Relaxed surfaces of ZnAg2I4 (I-4)

Miller indices refer to the conventional cell with roughly a = 6.3 Å, c = 12.4 Å. A slab's termination, or an adsorbate's site, needn't be the most stable one. Unless it was free, the lattice is the bulk crystal's, which may come from another functional.

A (001) slab (4 Ag, 8 I and 2 Zn atoms), relaxed in r2SCAN with the first 7 atoms held:
14
Lattice="6.3109 0 0 0 6.3109 0 0 0 25.4525" pbc="T T F"
I 1.578 1.382 10.372
I 4.733 4.928 10.372
Ag 0 3.155 11.941
I 4.538 1.577 13.511
I 1.773 4.734 13.511
Ag 0 0 15.097
Zn 3.155 3.155 15.097
I 4.833 1.497 7.184
I 1.477 4.814 7.184
Zn 0 0 8.617
Ag 3.155 3.155 8.642
Ag 3.155 0 15.578
I 1.517 1.875 16.797
I 4.793 4.436 16.797

A (103) slab (8 Ag, 16 I and 4 Zn atoms), relaxed in r2SCAN with the first 12 atoms held:
28
Lattice="6.3109 0 0 -3.1555 11.3772 0 0 0 27.4326" pbc="T T F"
Ag 3.155 4.376 11.037
I 1.382 6.568 11.481
Ag 3.155 8.752 11.912
I 1.577 11.098 12.235
Zn 0 1.751 12.787
I 4.928 3.943 13.231
I -1.577 8.148 14.201
Ag 0 10.502 14.537
I 1.382 1.317 14.982
Ag 3.155 3.501 15.413
I 1.577 5.847 15.735
Zn 3.155 7.877 16.288
I 1.494 7.291 7.162
I 4.494 0.501 7.679
Ag 2.621 9.57 8.303
I 4.671 5.005 8.74
Ag -0.589 2.446 9.064
Zn 0.017 7.002 9.215
I -1.342 9.22 9.794
I 1.596 2.007 10.743
I 1.881 10.155 16.7
I 4.745 2.922 17.724
Ag -0.495 9.922 18.033
Ag 0.031 5.358 18.054
I -1.796 7.503 18.526
Zn 2.656 2.809 19.186
I 1.606 0.552 19.624
I 1.652 4.815 20.321

A (102) slab (10 Ag, 20 I and 5 Zn atoms), relaxed in r2SCAN with the first 7 atoms held:
35
Lattice="6.3109 0 0 0 17.8502 0 0 0 23.6012" pbc="T T F"
I 4.733 6.826 11.663
Ag 0 0 11.806
I 4.538 2.237 11.812
Ag 0 4.463 11.806
Zn 0 8.925 11.806
I 4.928 11.163 11.812
I 4.734 15.475 11.939
I 4.413 6.748 6.99
I 4.781 11.389 7.062
I 4.966 15.673 7.286
I 4.643 2.154 7.439
Zn 5.92 13.481 8.015
Ag 5.736 4.646 8.112
Ag 5.548 8.885 8.15
I 1.524 0.15 9.42
Zn 3.156 2.228 9.515
Ag 3.334 10.903 9.487
Ag 3.244 15.796 9.529
I 1.791 4.503 9.606
I 1.607 13.334 9.566
I 1.552 8.736 9.677
I 1.616 13.42 13.793
I 1.864 0.041 13.982
I 1.389 9.015 14.027
Zn 3.081 15.562 14.013
Ag 3.153 6.819 14.065
I 1.594 4.306 14.171
Ag 3.422 11.147 14.276
Ag 5.782 0.03 15.338
Ag 5.737 12.992 15.438
Zn 5.81 4.458 15.632
I 4.534 15.541 16.198
I 4.83 6.652 16.33
I 4.77 2.318 16.505
I 4.58 10.95 16.742

A (105) slab (10 Ag, 20 I and 5 Zn atoms), relaxed in r2SCAN with the first 14 atoms held:
35
Lattice="6.3109 0 0 -3.1555 16.9927 0 0 0 26.6476" pbc="T T F"
I 1.382 3.812 11.244
Zn 3.155 15.821 11.53
I -1.577 10.656 11.888
Ag 3.155 5.86 12.116
I 4.928 0.883 12.416
Ag 0 12.891 12.702
I 1.577 8.089 12.915
I -1.773 14.945 13.588
Zn 3.155 9.962 13.874
I 4.734 4.797 14.232
Ag 3.155 0 14.46
I 1.773 12.016 14.76
Ag 0 7.032 15.046
I 1.577 2.229 15.259
I 1.471 5.417 7.155
I 4.585 2.925 8.128
I 1.302 9.85 8.464
Ag 2.586 7.469 8.708
Zn -0.05 4.808 9.105
I -1.514 16.364 9.503
Ag 0.113 1.636 9.688
I 4.926 6.823 10.101
Ag 3.149 1.73 10.292
Ag 2.558 11.31 10.326
I 1.575 13.964 10.556
I 4.493 9.082 15.946
Ag -0.541 11.521 16.175
Zn 3.125 4.184 16.309
I 1.572 15.948 16.57
I 1.656 6.146 17.118
Ag -0.046 1.413 17.462
I -1.582 13.271 17.998
Zn -0.517 15.581 18.001
I 4.515 3.368 18.313
I 1.589 0.285 19.498
